Relaxed point defects in ScGa7N8 (Cm)

Each is one defect in a periodic cell, named by the atoms that it adds and removes. Nearby atoms may have rearranged, and its site needn't be the most stable one. Unless it was free, the lattice is the bulk crystal's, which may come from another functional.

One interstitial Sc atom (Ga28N32Sc5, charge +3), loosely relaxed in r2SCAN:
65
Lattice="-5.2125 6.4452 5.5856 5.2125 6.4452 -5.5856 -5.2211 6.4452 -5.5887" pbc="T T T"
Ga 0.124 11.376 -8.338
N -0.691 9.666 -7.541
Ga -2.56 12.898 -7.475
N -0.608 12.907 -7.464
Ga -2.829 9.668 -7.2
N 1.933 6.59 -5.678
Ga -5.073 16.111 -5.721
Ga -0.058 6.49 -5.596
Sc 0.022 9.667 -5.582
N 2.084 9.666 -5.625
Ga -0.059 12.841 -5.598
Sc -5.191 12.869 -5.618
N -3.128 12.873 -5.612
N -3.153 16.112 -5.621
N -3.29 9.667 -5.427
Ga -2.547 14.483 -4.684
Ga -2.592 8.027 -4.584
N -0.664 8.015 -4.616
N -5.866 8.097 -4.612
Ga 2.636 8.11 -4.641
N -5.866 11.236 -4.612
Ga -2.592 11.306 -4.584
N -0.665 11.317 -4.615
N -5.875 14.569 -4.625
N -5.877 17.652 -4.625
Sc -6.88 16.108 -3.749
N -3.188 4.812 -2.835
Ga 0.003 4.843 -2.81
N 2.011 4.804 -2.825
Ga 0.023 8.035 -2.821
N 1.976 8.036 -2.808
Ga -5.195 8.081 -2.803
Ga -5.195 11.252 -2.803
Ga 0.023 11.299 -2.821
N -3.187 14.521 -2.834
N -3.237 8.058 -2.748
N -3.237 11.275 -2.749
Ga -5.085 14.401 -2.749
N -0.647 6.439 -1.954
N -5.882 9.666 -1.971
N -0.646 12.895 -1.954
Ga -2.527 3.221 -1.883
N -0.557 3.222 -1.861
Ga -2.578 6.424 -1.93
Ga -7.81 9.666 -1.931
Ga -2.537 9.667 -1.872
N -0.581 9.667 -1.9
Ga -7.773 12.88 -1.89
N -5.82 12.87 -1.877
Ga -2.577 12.907 -1.928
N -3.28 6.295 -0.094
Sc -5.226 9.667 -0.046
N -3.105 9.666 0.041
Sc -10.404 12.908 -0.032
N -8.341 12.905 -0.026
Ga -0.052 3.221 0.054
Ga -2.817 7.822 0.795
Ga -2.809 11.511 0.798
Ga -2.576 4.777 0.944
N -5.808 7.982 0.949
Ga -7.76 11.295 0.902
N -5.81 11.351 0.949
N -3.236 4.851 2.777
Ga -5.209 8.046 2.776
N -3.2 8.085 2.761

One interstitial Sc atom (Ga28N32Sc5, charge +1), loosely relaxed in r2SCAN:
65
Lattice="-5.2125 6.4452 5.5856 5.2125 6.4452 -5.5856 -5.2211 6.4452 -5.5887" pbc="T T T"
Ga -0.015 11.266 -8.369
Ga -2.725 9.874 -7.664
N -0.76 9.636 -7.484
Ga -2.7 16.102 -7.455
N -0.674 12.847 -7.408
Ga -2.62 12.92 -7.428
Sc -2.045 8.04 -6.024
N -3.267 9.819 -5.781
N 2.217 9.661 -5.666
Sc 0.192 9.819 -5.625
N -3.194 12.927 -5.589
Ga -5.212 16.118 -5.569
N -3.248 16.095 -5.582
Ga -0.012 12.898 -5.544
N -0.355 8.065 -4.762
Ga 2.652 8.075 -4.658
Ga -2.621 11.301 -4.687
Ga -2.599 14.502 -4.653
N -5.8 8.135 -4.572
N -5.829 11.244 -4.624
N -0.699 11.354 -4.62
N -5.88 14.573 -4.623
N -5.828 17.675 -4.598
Ga -2.975 8.081 -3.867
N 1.901 4.997 -2.879
Ga 0.005 8.071 -2.862
N -3.261 4.852 -2.804
Ga -0.054 4.9 -2.845
N 1.976 8.048 -2.807
Ga -5.215 11.27 -2.807
N -3.257 11.261 -2.795
Ga -0.069 11.283 -2.825
Ga -5.213 14.528 -2.83
N -3.263 14.531 -2.815
Ga -5.415 8.089 -2.674
N -3.542 8.119 -2.125
Ga -7.86 12.664 -2.113
N -0.746 6.499 -1.999
N -0.675 12.905 -1.975
Ga -2.526 3.222 -1.94
N -0.581 3.248 -1.914
N -6 9.748 -1.927
N -0.633 9.667 -1.862
N -5.867 12.922 -1.867
Ga -2.604 12.917 -1.942
Ga -2.671 6.402 -1.744
Ga -2.575 9.767 -1.702
N -8.395 12.711 -0.266
Sc -0.025 6.475 -0.051
N -3.12 12.901 -0.058
Ga 0.008 3.246 -0.022
Sc -5.198 9.661 -0.037
Ga -5.061 12.829 -0.007
N -3.227 6.399 0.113
N -3.134 9.746 0.131
Ga -2.524 4.775 0.912
Ga -7.814 11.289 0.889
Ga -2.534 11.35 0.942
N -5.871 11.351 0.926
N -5.863 8.011 0.966
Ga -2.592 8.078 0.959
N -3.335 4.7 2.661
N -3.221 8.043 2.835
Ga -5.198 8.054 2.773
Sc -5.202 6.451 5.549

One interstitial Sc atom (Ga28N32Sc5, charge +2, atomic moments summing to 0.9 μB), loosely relaxed in r2SCAN:
65
Lattice="-5.2125 6.4452 5.5856 5.2125 6.4452 -5.5856 -5.2211 6.4452 -5.5887" pbc="T T T"
Ga -0.011 11.293 -8.364
Ga -2.8 9.88 -7.597
N -0.746 9.687 -7.54
Ga -2.662 16.089 -7.459
Ga -2.593 12.945 -7.438
N -0.638 12.898 -7.421
Sc -1.649 8.046 -6.516
N -3.157 6.483 -5.599
N 2.025 6.467 -5.592
Sc 5.182 6.457 -5.577
N -3.212 9.629 -5.597
Ga -5.232 9.67 -5.559
N 2.147 9.663 -5.617
N -3.181 12.902 -5.597
Ga -5.218 16.138 -5.583
N -3.238 16.13 -5.583
Ga 0.1 6.373 -5.48
Sc 0.102 9.782 -5.54
Ga -2.588 14.499 -4.658
N -0.711 8.002 -4.597
N -5.845 8.127 -4.577
Ga 2.642 8.084 -4.63
N -5.849 11.233 -4.6
Ga -2.621 11.302 -4.644
N -0.702 11.384 -4.6
N -5.878 14.585 -4.647
N -5.863 17.672 -4.596
Ga -2.754 8.037 -4.366
Ga -5.128 14.568 -2.921
N -3.262 4.836 -2.776
Ga -0.066 4.894 -2.791
N 1.896 4.984 -2.849
Ga -0.02 8.061 -2.778
N 1.941 8.058 -2.799
Ga -5.212 11.259 -2.792
N -3.26 11.275 -2.779
Ga -0.092 11.279 -2.802
N -3.221 14.534 -2.806
Ga -5.288 8.087 -2.737
N -3.334 8.085 -2.617
Ga -8.007 12.694 -1.989
Ga -2.542 3.236 -1.881
N -0.571 3.243 -1.861
N -0.731 6.472 -1.944
N -5.945 9.702 -1.928
N -0.64 9.675 -1.851
N -5.835 12.916 -1.857
Ga -2.623 12.908 -1.897
N -0.676 12.901 -1.934
Ga -2.658 6.431 -1.813
Ga -2.59 9.707 -1.8
Ga -5.224 6.461 0.036
Sc -0.022 6.458 -0.024
Sc -5.239 9.673 -0.002
N -3.17 9.699 0.039
N -3.232 6.441 0.055
Ga -2.557 4.81 0.918
Ga -2.595 8.084 0.949
Ga -2.57 11.299 0.928
N -5.865 8.009 0.982
Ga -7.829 11.296 0.954
N -5.893 11.335 0.987
N -3.336 4.734 2.722
Ga -5.232 8.054 2.79
N -3.241 8.061 2.824
